Relaxed structures from a DFT study of the (122) twin boundary in monoclinic HfO2

They can include metastable forms and reference structures, such as a clean host or a free molecule. Learned potentials proposed many of the starting structures, and made any amorphous part.

The cleaved cell (72 Hf and 144 O atoms), relaxed in r2SCAN:
216
Lattice="7.4085 0 0 2.4215 11.2061 0 0 0 43.1138" pbc="T T F"
O 2.28 8.811 6.522
O 5.657 8.762 6.58
O 5.868 0.636 7.068
Hf 3.901 9.766 7.227
Hf 7.288 10.249 7.365
O 7.603 5.976 7.472
O 2.699 5.31 7.612
Hf 1.956 7.137 7.73
O 5.532 11.085 7.707
Hf 6 7.22 7.937
O 2.453 2.713 8.028
O 6.488 3.172 8.224
O 7.67 8.354 8.223
O 0.716 0.038 8.408
Hf 0.928 4.084 8.502
O 3.932 8.23 8.45
Hf 4.133 3.885 8.791
O 5.129 5.663 8.827
Hf 6.445 1.234 8.957
Hf 2.431 1.048 9.33
O 7.833 10.548 9.259
O 4.407 1.878 9.566
O 1.989 7.36 9.777
O 0.781 2.198 9.957
O 2.618 4.369 9.972
O 5.941 7.782 9.982
O 7.629 5.152 10.089
Hf 7.811 8.755 10.338
O 4.667 10.406 10.464
Hf 3.805 8.56 10.576
O 5.114 3.992 10.75
Hf 5.909 5.838 10.909
O 6.34 1.055 11.288
Hf 1.904 5.735 11.262
O 2.11 9.396 11.323
O 3.887 6.599 11.418
O 2.768 1.456 11.561
Hf 4.715 2.314 11.81
O 7.667 7.049 11.774
O 7.012 9.894 11.79
Hf 0.694 2.161 12.099
O 1.37 4.077 12.315
O 4.569 8.782 12.491
Hf 5.301 10.726 12.497
Hf 8.69 10.621 12.825
O 0.824 0.196 13.005
O 6.414 2.891 13.011
O 5.807 5.804 13.02
O 3.961 3.555 13.304
O 2.223 6.231 13.347
O 4.595 0.658 13.361
Hf 4.163 7.085 13.595
Hf 7.571 6.98 13.871
O 8.34 8.894 13.895
O 1.54 2.325 14.124
Hf 2.271 4.235 14.225
Hf 5.673 4.136 14.456
O 7.622 4.993 14.745
O 5.872 7.689 14.732
O 5.19 10.62 14.66
O 4.031 5.419 15.049
O 3.407 8.365 14.989
O 8.988 11.085 14.964
Hf 1.115 0.673 15.206
Hf 4.508 0.557 15.517
O 5.222 2.479 15.579
O 8.464 7.152 15.777
Hf 9.107 9.088 15.863
Hf 5.077 8.949 16.159
O 2.186 4.163 16.336
O 2.798 1.262 16.389
O 7.043 9.799 16.394
O 7.728 1.943 16.645
O 5.943 4.622 16.637
O 3.398 10.209 16.711
Hf 7.904 5.498 16.88
Hf 3.927 5.373 17.177
O 4.608 7.265 17.229
O 5.338 0.785 17.491
Hf 6.041 2.694 17.518
Hf 1.979 2.492 17.79
O 8.985 9.023 18.014
O 3.941 3.345 18.122
O 2.185 5.998 18.069
O 7.13 6.883 18.093
O 5.325 9.465 18.284
O 7.772 3.82 18.352
Hf 7.28 10.244 18.579
O 1.562 0.803 18.922
Hf 3.319 10.037 18.898
O 4.912 5.484 19.129
Hf 5.465 7.477 19.227
Hf 8.825 7.377 19.397
O 3.414 8.042 19.591
O 5.988 2.915 19.815
O 9.02 10.886 19.751
O 4.113 0.43 19.89
O 7.118 8.616 19.912
O 2.166 3.012 19.961
Hf 4.044 3.894 20.138
O 7.726 5.871 20.384
Hf 7.711 3.851 20.509
Hf 2.382 1.028 20.844
O 2.915 5.374 20.784
O 4.216 10.205 20.887
Hf 5.831 1.088 20.979
O 5.295 7.404 21.549
O 9.032 7.889 21.545
O 7.788 1.801 21.565
O 4.117 2.286 21.568
Hf 3.338 6.691 22.134
O 6.71 4.602 22.227
Hf 7.297 6.631 22.27
O 7.83 10.977 22.33
Hf 5.218 9.454 22.604
O 2.811 0.268 22.729
Hf 8.959 9.497 22.975
O 2.203 3.013 23.202
O 1.619 6.033 23.223
O 7.081 8.615 23.153
O 3.495 8.518 23.299
O 4.105 5.283 23.363
O 5.908 2.439 23.523
Hf 3.91 1.774 23.717
Hf 0.55 1.874 23.887
O 2.419 11.087 23.985
Hf 5.813 4.434 24.216
O 6.477 6.406 24.192
Hf 2.365 4.641 24.534
O 7.819 3.862 24.83
O 5.279 9.423 24.762
O 4.679 0.395 25.044
O 2.215 1.28 25.021
O 8.856 8.948 24.992
O 4.07 3.42 25.099
Hf 6.894 8.095 25.324
O 2.845 6.388 25.623
Hf 3.548 8.298 25.596
O 7.102 1.662 25.884
Hf 8.842 10.976 25.937
Hf 5.41 11.101 26.234
O 5.892 4.606 26.403
O 5.235 7.546 26.469
O 3.45 10.225 26.477
O 2.128 4.196 26.72
O 7.713 6.865 26.725
O 7.1 9.766 26.777
Hf 7.571 3.346 26.955
O 3.549 1.549 27.337
Hf 4.192 3.485 27.251
O 2.729 8.082 27.534
Hf 2.015 6.16 27.597
Hf 6.03 6.276 27.908
O 5.9 2.762 28.124
O 4.073 5.482 28.15
O 8.946 11.022 28.065
O 0.957 2.086 28.382
O 5.128 10.596 28.369
O 7.684 5.017 28.453
Hf 3.18 9.739 28.658
Hf 7.186 9.839 28.888
O 6.455 7.928 28.99
Hf 2.656 1.377 29.243
O 3.425 3.291 29.219
Hf 6.656 1.482 29.519
O 4.716 0.628 29.767
O 2.101 6.261 29.752
O 8.876 9.158 29.81
O 0.892 0.201 30.094
O 5.739 5.799 30.109
O 3.921 8.494 30.103
Hf 3.775 5.018 30.289
O 7.062 3.179 30.623
Hf 7.794 5.123 30.617
O 6.285 9.681 30.799
Hf 5.609 7.764 31.014
O 2.752 1.446 31.34
O 2.097 4.291 31.324
Hf 2.222 7.917 31.304
O 7.683 7.059 31.553
O 6.38 0.996 31.696
O 4.604 3.793 31.791
O 3.846 6.658 31.826
Hf 4.398 0.132 31.852
Hf 0.994 0.235 32.205
O 2.62 9.595 32.364
Hf 6.298 2.957 32.538
O 7.161 4.803 32.65
Hf 2.896 3.152 32.776
O 5.135 10.755 33.025
O 1.026 2.179 33.132
O 7.533 9.972 33.142
O 5.696 7.801 33.157
O 4.483 1.757 33.336
O 1.914 7.481 33.548
Hf 7.346 6.651 33.784
O 2.918 4.945 33.855
Hf 3.952 6.837 34.157
O 0.214 0.06 34.287
Hf 9.048 9.488 34.323
Hf 5.843 9.687 34.611
O 6.426 2.627 34.663
O 5.631 5.641 34.705
O 2.755 2.751 34.891
O 3.994 8.775 34.89
O 7.368 8.316 35.086
Hf 1.085 1.617 35.177
Hf 4.45 1.534 35.383
O 8.026 5.482 35.407
O 7.614 10.913 35.502
O 2.688 0.373 35.641
Hf 2.373 4.646 35.749
Hf 6.395 4.163 35.886
O 3.374 6.239 36.046
O 0.742 3.159 36.533
O 4.774 3.208 36.592
